Relaxed surfaces of Sr3FeN3 (P63/m)

Miller indices refer to the conventional cell with roughly a = 7.6 Å, c = 5.3 Å. A slab's termination, or an adsorbate's site, needn't be the most stable one. Unless it was free, the lattice is the bulk crystal's, which may come from another functional.

A (0001) slab with H added as an adsorbate (Fe4HN12Sr12, net moment 1 μB), relaxed in r2SCAN with the first 14 atoms held:
29
Lattice="7.6124 0 0 -3.8062 6.5925 0 0 0 23.3264" pbc="T T F"
Sr 5.259 0.503 6.464
Sr 1.612 1.787 6.464
N -0.793 2.855 6.53
Sr 4.548 4.303 6.464
N 1.73 4.478 6.53
N -0.937 5.851 6.53
Fe 0 4.395 6.556
N 4.811 0.783 9.049
N 2.079 2.035 9.049
Fe 3.806 2.198 9.036
N 4.529 3.774 9.049
Sr -0.73 2.399 9.1
Sr 2.094 4.761 9.1
Sr -1.364 6.025 9.1
Sr 5.191 0.574 11.738
Sr 1.709 1.81 11.738
Sr 4.52 4.208 11.738
N -0.714 2.821 11.778
Fe 0 4.395 11.752
N 1.719 4.563 11.778
N -1.006 5.801 11.778
Fe 3.806 2.197 14.224
N 4.801 0.798 14.272
N 2.097 2.036 14.273
N 4.521 3.758 14.273
Sr -0.738 2.391 14.432
Sr 2.105 4.758 14.432
Sr -1.367 6.035 14.432
H 0 4.396 15.483

A (0001) slab with NH2 added as an adsorbate (Fe4H2N13Sr12, net moment 1 μB), relaxed in r2SCAN with the first 14 atoms held:
31
Lattice="7.6124 0 0 -3.8062 6.5925 0 0 0 23.3264" pbc="T T F"
Sr 5.259 0.503 6.464
Sr 1.612 1.787 6.464
N -0.793 2.855 6.53
Sr 4.548 4.303 6.464
N 1.73 4.478 6.53
N -0.937 5.851 6.53
Fe 0 4.395 6.556
N 4.811 0.783 9.049
N 2.079 2.035 9.049
Fe 3.806 2.198 9.036
N 4.529 3.774 9.049
Sr -0.73 2.399 9.1
Sr 2.094 4.761 9.1
Sr -1.364 6.025 9.1
Sr 1.701 1.807 11.733
Sr 4.514 4.201 11.725
Sr 5.2 0.571 11.756
N -0.718 2.821 11.783
Fe -0.003 4.394 11.761
N 1.717 4.557 11.771
N -1.008 5.799 11.77
Fe 3.817 2.186 14.221
N 4.826 0.798 14.291
N 2.106 2.027 14.253
N 4.522 3.754 14.251
Sr 2.115 4.731 14.445
Sr -1.422 6.037 14.414
Sr -0.738 2.48 14.453
N 0.02 4.517 15.934
H 0.333 5.369 16.406
H -0.267 3.948 16.73
